Relaxed point defects in Si5As3H (P-3m1)

Each is one defect in a periodic cell, named by the atoms that it adds and removes. Nearby atoms may have rearranged, and its site needn't be the most stable one. Unless it was free, the lattice is the bulk crystal's, which may come from another functional.

One interstitial As atom (As19H6Si30, charge -1), loosely relaxed in r2SCAN+rVV10:
55
Lattice="7.4435 0 -7.9583 -3.7217 6.4463 -7.9583 3.7217 6.4463 7.9583" pbc="T T T"
Si 3.73 6.499 -14.75
As 1.9 7.54 -10.2
As 3.699 4.341 -10.123
As 5.491 7.546 -10.115
Si 0.003 6.472 -9.264
Si 5.556 3.266 -9.086
Si 5.593 9.707 -9.108
Si 3.676 6.459 -9.001
Si 0.007 6.414 -6.949
Si 1.937 9.742 -6.915
Si 1.824 3.264 -6.753
Si 5.624 3.267 -6.757
Si 7.454 6.44 -6.824
Si 5.549 9.706 -6.782
Si 3.675 6.442 -6.701
Si 0.013 8.641 -6.323
Si 3.73 2.185 -5.958
Si 7.458 8.622 -6.022
As -1.828 5.411 -5.811
As 7.51 2.204 -5.737
As 1.786 5.401 -5.685
As 5.603 5.412 -5.707
As 3.691 8.635 -5.73
As 5.618 11.855 -5.717
H 3.734 2.206 -4.466
H 7.489 8.618 -4.531
H -0.091 6.936 -4.196
As -0.044 8.431 -4.056
H -0.251 4.388 -3.539
H 7.619 4.477 -3.507
H 3.794 10.591 -3.535
As 1.827 1.094 -2.29
As 3.729 4.383 -2.267
As 1.906 7.526 -2.234
As 5.583 7.543 -2.162
As 9.291 7.573 -2.172
As -0.021 10.803 -2.213
Si -0.067 4.355 -2.062
Si 3.738 10.73 -2.055
Si 7.484 4.378 -2.029
Si 1.846 3.279 -1.323
Si 5.597 3.283 -1.279
Si -0.005 6.511 -1.191
Si 1.849 9.686 -1.214
Si 3.752 6.465 -1.073
Si 7.449 6.514 -1.115
Si 5.601 9.688 -1.129
Si 1.807 3.285 1.004
Si 1.896 9.697 1.113
Si 3.771 6.438 1.224
Si 7.443 6.435 1.223
As 1.872 5.359 2.186
As 3.711 8.611 2.238
As 5.62 5.337 2.296
Si 3.725 6.509 6.811

One interstitial As atom (As19H6Si30, charge -3), loosely relaxed in r2SCAN+rVV10:
55
Lattice="7.4435 0 -7.9583 -3.7217 6.4463 -7.9583 3.7217 6.4463 7.9583" pbc="T T T"
Si 3.736 6.452 -14.655
As 3.737 4.234 -10.461
As 1.737 7.474 -10.32
As 5.35 7.393 -9.655
Si 5.466 3.212 -9.187
Si 5.621 9.681 -9.109
Si 0.027 6.42 -9.045
Si 2.809 5.848 -8.914
Si 1.901 9.677 -7.024
Si 5.636 3.205 -6.877
Si 1.834 3.316 -6.837
Si 3.65 6.382 -6.793
Si 7.475 6.412 -6.785
Si 5.578 9.728 -6.788
Si 0.079 6.436 -6.667
Si 3.715 2.175 -6.086
Si 7.472 8.608 -6.025
As 3.702 8.614 -5.868
Si 0.142 8.652 -5.889
As 5.577 5.349 -5.812
As 5.541 11.845 -5.688
As 7.524 2.144 -5.561
As -1.815 5.427 -5.596
As 1.875 5.33 -5.529
H 3.682 2.135 -4.595
H 0.853 9.061 -4.643
H 7.483 8.593 -4.535
As -1.546 7.698 -4.021
H 7.621 4.36 -3.556
H 3.595 10.81 -3.492
H 0.056 4.239 -3.418
As 1.784 7.443 -2.381
As 3.639 4.239 -2.252
As -0.046 10.758 -2.263
As 9.305 7.499 -2.227
As 5.535 7.567 -2.188
As 1.815 1.047 -2.066
Si 7.467 4.284 -2.079
Si 3.614 10.731 -2.001
Si -0.039 4.262 -1.932
Si 5.569 3.178 -1.37
Si 3.68 6.433 -1.262
Si 0.012 6.462 -1.158
Si 7.405 6.46 -1.241
Si 1.757 9.558 -1.246
Si 5.616 9.87 -1.218
Si 1.843 3.188 -1.056
Si 7.446 6.431 1.087
Si 3.689 6.453 1.064
Si 1.859 9.725 1.06
Si 1.901 3.234 1.303
As 5.578 5.353 2.045
As 3.713 8.601 2.084
As 1.904 5.417 2.277
Si 3.689 6.429 6.892

One interstitial As atom (As19H6Si30, charge -2, atomic moments summing to 0.3 μB), loosely relaxed in r2SCAN+rVV10:
55
Lattice="7.4435 0 -7.9583 -3.7217 6.4463 -7.9583 3.7217 6.4463 7.9583" pbc="T T T"
Si 3.731 6.463 -14.664
As 3.65 4.26 -10.376
As 1.754 7.451 -10.26
As 5.438 7.436 -9.727
Si 5.449 3.196 -9.204
Si 3.425 6.258 -9.054
Si -0.04 6.419 -9.066
Si 5.553 9.699 -9.018
Si 1.893 9.691 -7.013
Si 5.637 3.202 -6.896
Si 1.823 3.274 -6.879
Si 3.678 6.42 -6.759
Si 7.457 6.398 -6.718
Si 0.031 6.45 -6.716
Si 5.547 9.713 -6.704
Si 3.718 2.178 -6.101
Si 7.467 8.608 -5.994
Si 0.144 8.645 -5.905
As 5.557 5.32 -5.771
As 3.654 8.629 -5.788
As 1.851 5.33 -5.654
As 5.538 11.872 -5.683
As 7.517 2.152 -5.568
As -1.825 5.409 -5.633
H 0.908 8.989 -4.657
H 3.683 2.172 -4.609
H 7.521 8.623 -4.503
As -1.519 7.765 -4.08
H 7.675 4.318 -3.543
H 3.607 10.771 -3.515
H 0.062 4.312 -3.443
As 3.598 4.242 -2.263
As 1.729 7.446 -2.343
As 5.513 7.485 -2.255
As 9.285 7.48 -2.245
As -0.098 10.711 -2.229
As 1.798 1.043 -2.117
Si 7.439 4.27 -2.075
Si -0.059 4.24 -1.96
Si 3.618 10.719 -2.022
Si 5.534 3.191 -1.364
Si 5.554 9.675 -1.266
Si 3.628 6.411 -1.238
Si 7.406 6.442 -1.229
Si 1.752 9.574 -1.234
Si 1.82 3.185 -1.057
Si 0.017 6.391 -1.079
Si 7.428 6.427 1.102
Si 3.687 6.455 1.086
Si 1.856 9.717 1.071
Si 1.896 3.227 1.297
As 5.57 5.35 2.08
As 3.709 8.61 2.104
As 1.916 5.402 2.29
Si 3.673 6.415 6.884

One interstitial H atom (As18H7Si30, charge +1), relaxed in r2SCAN+rVV10:
55
Lattice="7.4435 0 -7.9583 -3.7217 6.4463 -7.9583 3.7217 6.4463 7.9583" pbc="T T T"
Si 3.562 6.542 -14.819
As 3.692 4.318 -10.174
As 1.85 7.543 -10.202
As 5.552 7.518 -10.168
Si -0.018 6.493 -9.188
Si 5.572 9.675 -9.151
Si 5.531 3.226 -9.122
Si 3.692 6.464 -9.114
Si 0.099 6.51 -6.859
Si 1.815 3.256 -6.803
Si 5.566 3.267 -6.79
Si 7.409 6.429 -6.769
Si 3.705 6.473 -6.786
Si 1.867 9.714 -6.797
Si 5.519 9.703 -6.817
As -1.885 5.412 -6.142
Si 3.696 2.173 -5.977
Si 7.378 8.608 -5.961
Si -0.026 8.654 -5.987
As 7.417 2.189 -5.731
As 1.853 5.392 -5.725
As 5.553 5.394 -5.714
As 3.701 8.625 -5.732
As 5.542 11.838 -5.736
H -1.91 5.463 -4.628
H 3.69 2.168 -4.488
H -0.039 8.586 -4.5
H 7.382 8.646 -4.473
H -0.055 4.349 -3.465
H 7.395 4.313 -3.484
H 3.672 10.72 -3.476
As 9.255 7.544 -2.252
As 1.825 1.098 -2.249
As 3.691 4.32 -2.232
As 1.824 7.519 -2.223
As 5.545 7.526 -2.228
As -0.035 10.749 -2.245
Si -0.039 4.319 -1.973
Si 7.404 4.312 -1.995
Si 3.692 10.743 -1.988
Si 1.858 3.236 -1.189
Si 5.529 3.232 -1.171
Si 3.696 6.463 -1.16
Si 7.415 6.487 -1.178
Si 1.804 9.663 -1.189
Si 5.582 9.666 -1.179
Si -0.026 6.489 -1.144
Si 1.8 3.266 1.146
Si 1.857 9.563 1.143
Si 3.694 6.45 1.168
Si 7.399 6.447 1.158
As 1.841 5.39 2.237
As 5.562 5.399 2.231
As 3.725 8.602 2.241
Si 3.683 6.469 6.729

One interstitial H atom (As18H7Si30, charge -1), relaxed in r2SCAN+rVV10:
55
Lattice="7.4435 0 -7.9583 -3.7217 6.4463 -7.9583 3.7217 6.4463 7.9583" pbc="T T T"
Si 4.065 6.65 -14.856
As 3.701 4.283 -10.176
As 1.829 7.498 -10.154
As 5.566 7.5 -10.216
Si 5.557 3.196 -9.139
Si 3.718 6.441 -9.132
Si -0.056 6.483 -9.11
Si 5.594 9.64 -9.146
H -2.061 7.427 -7.366
Si 1.832 3.232 -6.79
Si 5.6 3.239 -6.804
Si -0.063 6.422 -6.759
Si 7.44 6.416 -6.801
Si 3.724 6.455 -6.811
Si 1.892 9.688 -6.795
Si 5.56 9.729 -6.816
Si 3.726 2.144 -6.006
Si 7.432 8.603 -6.019
Si 0.019 8.602 -5.95
As 5.704 11.883 -5.867
As 1.87 5.388 -5.782
As 5.577 5.375 -5.756
As 3.75 8.612 -5.756
As 7.378 2.209 -5.633
As -1.833 5.299 -5.645
H 3.748 2.163 -4.518
H 0.097 8.644 -4.462
H 7.426 8.612 -4.529
H 0.046 4.27 -3.458
H 7.423 4.319 -3.477
H 3.745 10.776 -3.462
As 1.871 1.074 -2.356
As -0.023 10.723 -2.255
As 3.69 4.277 -2.191
As 1.853 7.505 -2.214
As 5.563 7.505 -2.241
As 9.27 7.507 -2.249
Si 0.009 4.274 -1.969
Si 7.431 4.295 -1.989
Si 3.716 10.751 -1.972
Si 5.558 3.205 -1.166
Si 3.721 6.438 -1.159
Si -0.014 6.461 -1.175
Si 7.427 6.47 -1.164
Si 5.591 9.641 -1.163
Si 1.828 9.661 -1.183
Si 1.872 3.147 -1.149
Si 1.801 3.156 1.202
Si 3.726 6.44 1.161
Si 7.487 6.401 1.165
Si 1.88 9.681 1.153
As 1.87 5.362 2.172
As 5.609 5.386 2.211
As 3.713 8.593 2.211
Si 3.74 6.456 6.709

One interstitial H atom (As18H7Si30, charge -3), loosely relaxed in r2SCAN+rVV10:
55
Lattice="7.4435 0 -7.9583 -3.7217 6.4463 -7.9583 3.7217 6.4463 7.9583" pbc="T T T"
Si 3.664 6.441 -14.69
As 5.692 7.384 -10.677
As 3.786 4.339 -10.192
As 1.977 7.568 -10.218
Si 3.943 6.57 -9.187
Si 5.625 3.253 -9.129
Si 0.146 6.512 -9.089
Si 5.671 9.516 -8.934
Si 7.267 6.468 -6.981
Si 1.774 3.275 -6.753
Si 5.547 3.255 -6.787
Si -0.025 6.402 -6.761
Si 3.626 6.436 -6.838
Si 1.858 9.661 -6.799
Si 5.506 9.797 -6.656
Si 3.662 2.177 -5.959
Si -0.052 8.613 -5.999
Si 7.385 8.587 -6.012
As -1.893 5.283 -5.78
As 7.414 2.177 -5.724
As 5.519 5.401 -5.743
As 3.674 8.582 -5.692
As 1.774 5.362 -5.589
As 5.542 11.925 -5.533
H 3.635 2.148 -4.465
H 7.575 8.408 -4.543
H -0.103 8.597 -4.502
H -1.732 6.163 -3.721
H 0.107 4.215 -3.529
H 7.699 4.293 -3.364
H 3.846 10.821 -3.443
As 1.953 7.549 -2.359
As 3.802 4.316 -2.252
As 1.942 1.047 -2.17
As 9.387 7.537 -2.188
As 5.691 7.552 -2.168
As -0.029 10.744 -2.165
Si 0.071 4.299 -2.034
Si 3.804 10.779 -1.952
Si 7.61 4.273 -1.87
Si 0.014 6.534 -1.368
Si 1.884 9.669 -1.252
Si 1.95 3.222 -1.189
Si 5.653 3.24 -1.177
Si 3.78 6.482 -1.224
Si 7.544 6.468 -1.114
Si 5.702 9.715 -1.125
Si 1.788 3.257 1.122
Si 3.656 6.454 1.109
Si 1.828 9.619 1.071
Si 7.419 6.431 1.221
As 1.729 5.441 2.084
As 5.504 5.369 2.203
As 3.655 8.583 2.208
Si 3.788 6.434 6.845

Si in place of one H atom (As18H5Si31, charge +3), relaxed in r2SCAN+rVV10:
54
Lattice="7.4435 0 -7.9583 -3.7217 6.4463 -7.9583 3.7217 6.4463 7.9583" pbc="T T T"
Si 3.714 6.401 -14.83
As 3.698 4.279 -10.313
As 1.818 7.516 -10.279
As 5.692 7.578 -10.011
Si 5.551 3.211 -9.237
Si 3.629 6.391 -9.25
Si -0.024 6.492 -9.165
Si 5.525 9.692 -8.944
Si 1.848 3.221 -6.902
Si 5.608 3.235 -6.897
Si 3.784 6.47 -6.88
Si -0.001 6.423 -6.82
Si 1.888 9.686 -6.826
Si 7.447 6.402 -6.618
Si 5.548 9.698 -6.626
Si 3.733 2.157 -6.082
Si 0.005 8.603 -5.983
As 1.904 5.37 -5.888
Si 7.453 8.603 -5.871
As 7.436 2.124 -5.847
As 5.542 5.321 -5.737
As -1.868 5.441 -5.716
As 3.681 8.564 -5.723
As 5.568 11.892 -5.739
H 3.73 2.168 -4.592
H 7.456 8.613 -4.384
Si 0.001 8.595 -3.586
H 7.578 4.124 -3.484
H 0.102 4.512 -3.489
H 3.49 10.73 -3.489
As 5.581 7.504 -2.376
As 9.291 7.524 -2.358
As 1.874 1.092 -2.329
As 3.718 4.256 -2.331
Si 0.015 4.302 -2.012
Si 7.43 4.271 -2.006
As 1.749 7.571 -2.023
As -0.015 10.625 -2.026
Si 3.691 10.753 -2.01
Si 3.801 6.391 -1.29
Si 7.442 6.475 -1.272
Si 5.588 9.629 -1.281
Si 1.904 3.208 -1.21
Si 5.539 3.185 -1.212
Si -0.002 6.383 -0.98
Si 1.9 9.698 -0.982
Si 1.834 3.241 1.134
Si 7.445 6.432 1.069
Si 3.692 6.478 1.083
Si 1.914 9.695 1.338
As 5.577 5.408 2.113
As 1.933 5.355 2.239
As 3.804 8.579 2.227
Si 3.723 6.542 6.67

Si in place of one H atom (As18H5Si31, charge -1), relaxed in r2SCAN+rVV10:
54
Lattice="7.4435 0 -7.9583 -3.7217 6.4463 -7.9583 3.7217 6.4463 7.9583" pbc="T T T"
Si 3.753 6.449 -14.773
As 3.679 4.286 -10.139
As 1.849 7.536 -10.148
As 5.514 7.504 -10.133
Si 5.559 3.237 -9.111
Si -0.008 6.473 -9.132
Si 5.574 9.675 -9.129
Si 3.639 6.403 -9.048
Si 7.519 6.402 -6.857
Si 5.647 3.225 -6.784
Si 0.031 6.41 -6.798
Si 1.923 9.68 -6.771
Si 5.584 9.669 -6.79
Si 1.846 3.226 -6.71
Si 3.721 6.415 -6.74
Si 0.009 8.603 -6.043
Si 7.482 8.568 -6.02
Si 3.768 2.151 -5.948
As -1.834 5.342 -5.788
As 5.653 5.378 -5.766
As 7.515 2.154 -5.745
As 3.762 8.585 -5.716
As 5.648 11.813 -5.732
As 1.861 5.377 -5.647
H 3.813 2.161 -4.458
H 7.475 8.537 -4.53
Si -0.44 8.822 -3.779
H -0.151 4.323 -3.529
H 7.447 4.394 -3.455
H 3.815 10.682 -3.448
As 1.653 7.633 -2.515
As 1.864 1.081 -2.258
As 3.737 4.376 -2.203
As 9.275 7.546 -2.195
As -0.016 10.755 -2.212
As 5.539 7.525 -2.132
Si -0.039 4.313 -2.044
Si 7.423 4.335 -1.969
Si 3.735 10.732 -1.962
Si 1.872 3.256 -1.266
Si 0.013 6.484 -1.226
Si 1.844 9.626 -1.203
Si 5.548 3.248 -1.145
Si 3.599 6.53 -1.113
Si 7.424 6.491 -1.111
Si 5.599 9.654 -1.09
Si 1.858 3.241 1.065
Si 1.932 9.624 1.131
Si 3.79 6.403 1.198
Si 7.47 6.404 1.221
As 1.906 5.334 2.225
As 5.648 5.338 2.322
As 3.741 8.555 2.284
Si 3.722 6.519 6.782

Si in place of one H atom (As18H5Si31, charge -3), relaxed in r2SCAN+rVV10:
54
Lattice="7.4435 0 -7.9583 -3.7217 6.4463 -7.9583 3.7217 6.4463 7.9583" pbc="T T T"
Si 3.74 6.541 -14.672
As 5.583 7.544 -10.436
As 1.895 7.513 -10.088
As 3.722 4.308 -10.034
Si 5.619 9.662 -9.261
Si 0.006 6.447 -9.148
Si 5.573 3.212 -9
Si 3.78 6.485 -8.989
Si 7.45 6.43 -6.951
Si 5.565 9.7 -6.912
Si -0.003 6.4 -6.818
Si 1.911 9.714 -6.787
Si 1.815 3.256 -6.689
Si 5.628 3.263 -6.665
Si 3.654 6.423 -6.683
Si -0.001 8.608 -6.112
Si 7.453 8.604 -6.133
Si 3.724 2.164 -5.896
As -1.847 5.353 -5.752
As 5.626 5.448 -5.706
As 3.757 8.629 -5.733
As 5.634 11.798 -5.716
As 7.495 2.226 -5.567
As 1.789 5.383 -5.573
H 7.463 8.579 -4.639
H 3.706 2.162 -4.405
Si -0.055 8.59 -3.868
H -0.19 4.134 -3.479
H 7.402 4.487 -3.463
H 3.917 10.675 -3.481
As 1.771 7.562 -2.593
As -0.028 10.687 -2.525
As 1.818 1.039 -2.168
As 3.714 4.345 -2.153
As 5.565 7.523 -2.087
As 9.315 7.518 -2.067
Si -0.048 4.271 -2.004
Si 7.436 4.353 -1.981
Si 3.754 10.724 -2.004
Si 0.004 6.502 -1.349
Si 1.809 9.639 -1.344
Si 1.847 3.21 -1.196
Si 5.576 3.254 -1.159
Si 3.632 6.507 -1.061
Si 7.43 6.484 -1.056
Si 5.608 9.671 -1.068
Si 1.877 9.692 1.009
Si 1.806 3.262 1.137
Si 3.791 6.405 1.231
Si 7.445 6.407 1.28
As 1.841 5.403 2.195
As 3.665 8.599 2.223
As 5.623 5.331 2.402
Si 3.726 6.362 6.913

Si in place of one H atom (As18H5Si31, charge +2, atomic moments summing to 0.5 μB), relaxed in r2SCAN+rVV10:
54
Lattice="7.4435 0 -7.9583 -3.7217 6.4463 -7.9583 3.7217 6.4463 7.9583" pbc="T T T"
Si 3.715 6.425 -14.806
As 3.705 4.279 -10.284
As 1.827 7.517 -10.257
As 5.641 7.55 -10.074
Si 5.553 3.217 -9.204
Si 3.631 6.391 -9.204
Si -0.013 6.486 -9.158
Si 5.557 9.682 -9.011
Si 1.84 3.232 -6.868
Si 5.602 3.237 -6.868
Si 3.743 6.449 -6.857
Si 0 6.411 -6.82
Si 1.891 9.684 -6.817
Si 7.441 6.412 -6.689
Si 5.551 9.692 -6.688
Si 3.724 2.156 -6.054
Si 0 8.596 -6.002
Si 7.449 8.601 -5.913
As 7.434 2.142 -5.811
As 1.883 5.37 -5.814
As 5.553 5.343 -5.747
As -1.865 5.413 -5.738
As 3.699 8.567 -5.735
As 5.577 11.869 -5.74
H 3.724 2.17 -4.565
H 7.456 8.606 -4.426
Si -0.012 8.585 -3.614
H 7.539 4.186 -3.482
H 0.076 4.439 -3.489
H 3.572 10.745 -3.493
As 1.868 1.085 -2.295
As 3.731 4.27 -2.292
As 5.587 7.507 -2.321
As 9.3 7.528 -2.312
As 1.791 7.547 -2.127
As -0.016 10.672 -2.121
Si 0.013 4.297 -2.006
Si 7.437 4.281 -1.998
Si 3.708 10.751 -2.008
Si 1.903 3.211 -1.2
Si 5.553 3.189 -1.199
Si 3.8 6.397 -1.24
Si 7.451 6.475 -1.236
Si 5.602 9.642 -1.247
Si 0.005 6.414 -1.056
Si 1.88 9.684 -1.067
Si 1.83 3.243 1.138
Si 7.444 6.427 1.101
Si 3.706 6.465 1.107
Si 1.897 9.685 1.258
As 1.906 5.367 2.226
As 5.582 5.393 2.152
As 3.773 8.588 2.214
Si 3.722 6.535 6.719

Si in place of one H atom (As18H5Si31, charge -2, atomic moments summing to 0.4 μB), relaxed in r2SCAN+rVV10:
54
Lattice="7.4435 0 -7.9583 -3.7217 6.4463 -7.9583 3.7217 6.4463 7.9583" pbc="T T T"
Si 3.734 6.472 -14.733
As 5.569 7.566 -10.36
As 3.7 4.312 -10.076
As 1.889 7.527 -10.114
Si 5.589 9.666 -9.198
Si 0.012 6.474 -9.136
Si 5.562 3.241 -9.047
Si 3.747 6.467 -9.008
Si 7.46 6.411 -6.921
Si 5.549 9.657 -6.856
Si 0.009 6.4 -6.804
Si 1.913 9.691 -6.789
Si 1.817 3.235 -6.694
Si 5.62 3.242 -6.717
Si 3.665 6.407 -6.699
Si -0.003 8.607 -6.083
Si 7.454 8.576 -6.085
Si 3.731 2.15 -5.916
As -1.85 5.334 -5.784
As 7.486 2.169 -5.666
As 5.627 5.41 -5.724
As 3.739 8.594 -5.707
As 5.626 11.785 -5.74
As 1.807 5.365 -5.59
H 7.456 8.551 -4.593
H 3.741 2.157 -4.426
Si -0.077 8.687 -3.822
H -0.186 4.204 -3.501
H 7.435 4.454 -3.465
H 3.869 10.702 -3.467
As 1.781 7.598 -2.516
As -0.029 10.752 -2.342
As 1.851 1.069 -2.22
As 3.728 4.357 -2.183
As 5.554 7.531 -2.106
As 9.288 7.551 -2.129
Si -0.045 4.301 -2.024
Si 7.432 4.358 -1.98
Si 3.753 10.747 -1.984
Si 0.005 6.512 -1.309
Si 1.834 9.656 -1.275
Si 1.859 3.241 -1.231
Si 5.571 3.256 -1.162
Si 3.648 6.495 -1.069
Si 7.425 6.496 -1.079
Si 5.605 9.674 -1.074
Si 1.816 3.239 1.103
Si 1.901 9.638 1.069
Si 3.789 6.385 1.227
Si 7.44 6.398 1.256
As 1.848 5.362 2.196
As 3.695 8.561 2.257
As 5.631 5.315 2.378
Si 3.724 6.478 6.834

As in place of one Si atom (As19H6Si29, charge -1), loosely relaxed in r2SCAN+rVV10:
54
Lattice="7.4435 0 -7.9583 -3.7217 6.4463 -7.9583 3.7217 6.4463 7.9583" pbc="T T T"
Si 3.711 6.441 -14.729
As 3.767 4.314 -10.178
As 1.886 7.492 -10.209
As 5.586 7.49 -10.134
Si 5.631 9.68 -9.171
Si 5.601 3.23 -9.099
Si 3.727 6.447 -9.084
Si 0.06 6.568 -8.992
Si 1.784 9.62 -7.027
Si 5.597 3.238 -6.775
Si 1.838 3.259 -6.791
Si 7.46 6.423 -6.779
Si 3.702 6.464 -6.764
Si 5.527 9.678 -6.846
Si -0.019 6.514 -6.659
Si 3.712 2.123 -6.019
Si 7.433 8.616 -6.016
As 3.649 8.659 -5.84
As 5.548 11.815 -5.783
As 7.426 2.145 -5.71
As -1.88 5.349 -5.714
As 1.861 5.383 -5.692
As 5.586 5.389 -5.733
As -0.139 8.535 -5.42
H 3.702 2.041 -4.531
H -1.254 7.912 -4.462
H 7.42 8.661 -4.528
H 7.78 4.425 -3.644
H 0.165 4.212 -3.365
H 3.757 10.975 -3.38
As 3.727 4.304 -2.289
As 5.599 7.562 -2.263
As 1.918 1.093 -2.154
Si 7.54 4.333 -2.175
As 1.872 7.545 -2.247
As 9.362 7.555 -2.228
As 0.042 10.768 -2.242
Si 0.092 4.281 -1.875
Si 3.762 10.833 -1.894
Si 5.676 3.27 -1.36
Si 7.48 6.474 -1.252
Si 3.753 6.455 -1.226
Si 1.876 9.684 -1.178
Si 5.647 9.687 -1.167
Si 2.003 3.208 -1.055
Si 0.042 6.485 -1.145
Si 3.742 6.437 1.1
Si 7.417 6.395 1.078
Si 1.887 9.68 1.147
Si 1.903 3.187 1.28
As 5.585 5.298 2.081
As 1.907 5.399 2.215
As 3.733 8.579 2.179
Si 3.759 6.461 6.815

As in place of one Si atom (As19H6Si29, charge -3), loosely relaxed in r2SCAN+rVV10:
54
Lattice="7.4435 0 -7.9583 -3.7217 6.4463 -7.9583 3.7217 6.4463 7.9583" pbc="T T T"
Si 3.667 6.522 -14.729
As 1.893 7.479 -10.18
As 3.814 4.266 -10.125
As 5.68 7.406 -10.077
Si -0.009 6.442 -9.178
Si 5.634 9.609 -9.152
Si 3.756 6.414 -9.082
Si 5.65 3.2 -8.983
Si -0.089 6.472 -6.85
Si 1.805 3.245 -6.813
Si 3.713 6.407 -6.767
Si 1.862 9.655 -6.823
Si 5.531 9.695 -6.844
Si 5.673 3.154 -6.654
Si 7.502 6.423 -6.55
Si -0.103 8.686 -6.144
Si 3.691 2.159 -6.023
Si 7.405 8.654 -5.983
As -1.897 5.377 -5.782
As 1.791 5.422 -5.789
As 3.727 8.584 -5.8
As 5.545 11.824 -5.834
As 5.565 5.347 -5.677
As 7.384 2.03 -5.551
H -0.28 8.716 -4.661
H 3.633 2.063 -4.536
H 7.374 8.845 -4.502
H 7.449 4.212 -3.5
H 3.725 10.684 -3.473
H -0.149 4.435 -3.394
As 3.843 4.317 -2.468
As 1.853 0.941 -2.395
As 1.862 7.448 -2.172
As 5.583 7.499 -2.23
As 9.323 7.56 -2.188
As 0.03 10.713 -2.213
Si 7.464 4.24 -2.012
Si 3.76 10.691 -1.984
Si 0.082 4.238 -1.932
Si 2.071 3.121 -1.4
Si 5.556 3.206 -1.207
Si 7.464 6.441 -1.206
Si 5.664 9.636 -1.173
Si 3.741 6.345 -1.136
Si 1.875 9.612 -1.148
Si 0.101 6.374 -0.971
As 2.173 3.774 0.839
Si 7.376 6.416 1.121
Si 3.529 6.144 1.21
Si 1.901 9.658 1.174
As 3.741 8.51 2.104
As 5.566 5.327 2.201
As 1.81 5.871 2.841
Si 3.744 6.443 6.801

As in place of one Si atom (As19H6Si29, charge -5), loosely relaxed in r2SCAN+rVV10:
54
Lattice="7.4435 0 -7.9583 -3.7217 6.4463 -7.9583 3.7217 6.4463 7.9583" pbc="T T T"
Si 3.661 6.503 -14.78
As 5.527 7.5 -10.435
As 3.767 4.296 -10.171
As 1.807 7.513 -10.173
Si 5.581 9.617 -9.355
Si 3.758 6.489 -9.203
Si -0.066 6.486 -9.129
Si 5.594 3.213 -9.013
Si 5.613 9.583 -7.014
Si 3.826 6.404 -6.863
Si 1.781 3.225 -6.799
Si -0.082 6.503 -6.8
Si 1.878 9.641 -6.806
Si 5.657 3.197 -6.682
Si 7.755 6.28 -6.643
Si -0.108 8.718 -6.092
Si 3.699 2.146 -6.044
Si 7.45 8.513 -6.049
As 5.552 11.711 -5.964
As 3.808 8.574 -5.879
As -1.905 5.376 -5.76
As 1.874 5.441 -5.842
As 5.689 5.4 -5.707
As 7.318 1.992 -5.555
H 3.626 2.04 -4.556
H -0.168 8.735 -4.597
H 7.303 8.709 -4.573
H 7.256 4.314 -3.549
H -0.096 4.32 -3.38
H 3.69 10.752 -3.416
As -0.017 10.79 -2.37
As 1.839 1.065 -2.317
As 3.729 4.372 -2.319
As 9.278 7.581 -2.31
As 1.806 7.501 -2.156
As 5.491 7.549 -2.192
Si 7.392 4.303 -2.065
Si 0.013 4.335 -1.89
Si 3.688 10.733 -1.924
Si 7.417 6.501 -1.255
Si 1.951 3.218 -1.215
Si 5.52 3.241 -1.186
Si 5.624 9.689 -1.157
Si 1.779 9.664 -1.139
Si 3.647 6.43 -1.038
Si -0.088 6.52 -1.031
As 2.079 3.927 1.072
Si 7.378 6.398 1.072
Si 1.896 9.651 1.19
Si 3.384 6.065 1.294
As 5.555 5.332 2.176
As 3.72 8.495 2.154
As 1.93 5.863 3.213
Si 3.697 6.476 6.746

As in place of one Si atom (As19H6Si29, charge -7), loosely relaxed in r2SCAN+rVV10:
54
Lattice="7.4435 0 -7.9583 -3.7217 6.4463 -7.9583 3.7217 6.4463 7.9583" pbc="T T T"
Si 3.847 7.055 -14.608
As 2.034 7.457 -10.949
As 3.706 4.21 -10.334
As 5.65 7.44 -10.293
Si 3.634 6.433 -9.4
Si 0.127 6.532 -9.217
Si 5.576 9.602 -9.233
Si 5.461 3.167 -8.938
Si 3.778 6.477 -7.027
Si 1.89 9.877 -7.049
Si -0.008 6.432 -6.886
Si 5.556 9.745 -6.901
Si 1.98 3.281 -6.834
Si 7.512 6.397 -6.66
Si 5.934 3.01 -6.606
Si 0.043 8.667 -6.264
Si 3.848 2.192 -5.975
Si 7.428 8.639 -6.041
As 1.946 5.452 -5.89
As 3.689 8.629 -5.94
As 5.568 5.341 -5.776
As 5.647 11.845 -5.826
As -1.86 5.505 -5.692
H -0.021 8.829 -4.773
As 7.323 2.103 -4.594
H 7.354 8.681 -4.553
H 3.691 2.275 -4.484
H 7.517 4.705 -3.452
H -0.195 4.319 -3.374
H 3.708 10.607 -3.414
As 1.811 0.873 -2.362
As 3.681 4.259 -2.305
As 0.005 10.731 -2.206
As 5.558 7.41 -2.097
Si 7.373 4.246 -2.044
As 1.872 7.415 -2.036
As 9.234 7.446 -2.039
Si -0.075 4.183 -1.891
Si 3.707 10.734 -1.923
Si 5.526 2.933 -1.417
Si 1.883 3.025 -1.336
Si 5.628 9.634 -1.198
Si 1.839 9.637 -1.12
Si 3.741 6.291 -0.991
Si 7.398 6.339 -0.987
Si -0.028 6.36 -1.037
As 1.567 2.763 0.962
Si 1.876 9.811 1.206
Si 7.388 6.399 1.344
Si 3.702 6.461 1.376
As 3.807 8.73 2.178
As 5.551 5.416 2.478
As 1.905 5.515 2.47
Si 3.744 6.44 6.953
